Relaxed point defects in CoNi7Si8 (P-1)

Each is one defect in a periodic cell, named by the atoms that it adds and removes. Nearby atoms may have rearranged, and its site needn't be the most stable one. Unless it was free, the lattice is the bulk crystal's, which may come from another functional.

Se in place of one Si atom (Co4Ni28SeSi31), relaxed in r2SCAN:
64
Lattice="-4.1197 3.7971 6.6089 8.2423 -7.5958 -0.0011 2.8057 11.3331 6.6082" pbc="T T T"
Si 6.464 -4.771 2.494
Ni 3.371 -3.047 2.466
Se 6.825 -1.482 2.476
Si 2.336 -0.923 2.481
Ni 4.575 -0.716 2.493
Co -0.76 0.747 2.475
Si 2.716 2.269 2.5
Ni 0.475 3.092 2.479
Ni 2.986 0.667 4.113
Si 5.239 0.953 4.122
Si 0.75 1.506 4.109
Co 4.229 3.021 4.137
Si 1.135 4.659 4.138
Ni 7.11 -3.146 4.158
Si 4.827 -2.344 4.178
Ni 8.374 -0.771 4.175
Ni 4.614 -0.707 5.749
Si 2.695 2.248 5.737
Ni 3.354 -3.061 5.812
Si 6.804 -1.558 5.809
Si 2.357 -0.918 5.783
Ni -0.765 0.734 5.762
Ni 6.836 0.715 5.786
Si 10.291 2.22 5.763
Si -1.795 2.886 5.769
Si 5.806 2.859 5.762
Ni 0.472 3.085 5.794
Ni 8.059 3.059 5.785
Ni 2.713 4.514 5.793
Si 6.154 6.009 5.782
Si 1.712 6.65 5.792
Ni 3.956 6.865 5.763
Ni 2.975 0.645 7.397
Si 5.244 0.867 7.423
Si 0.707 1.495 7.384
Ni 4.251 3.029 7.399
Ni 6.456 4.455 7.449
Si 1.114 4.716 7.436
Si 4.238 5.303 7.442
Ni 0.096 6.832 7.422
Ni 7.683 6.786 7.432
Ni 2.327 8.245 7.439
Si 4.577 8.451 7.426
Si 0.128 9.091 7.431
Ni 3.564 10.584 7.434
Ni -1.134 4.474 7.457
Si 8.713 4.644 7.46
Si -3.356 5.314 7.455
Si 5.836 2.846 9.087
Co 2.686 4.557 9.077
Si 6.172 6.032 9.106
Si 1.668 6.642 9.101
Ni 3.939 6.865 9.086
Ni -1.402 8.315 9.074
Si 2.039 9.845 9.087
Ni -0.169 10.649 9.104
Ni 6.452 4.444 10.73
Si 4.218 5.293 10.73
Co 7.691 6.775 10.732
Ni 2.336 8.246 10.728
Si 4.587 8.441 10.743
Si 0.123 9.048 10.743
Si 0.469 12.283 10.711
Ni 3.567 10.579 10.752
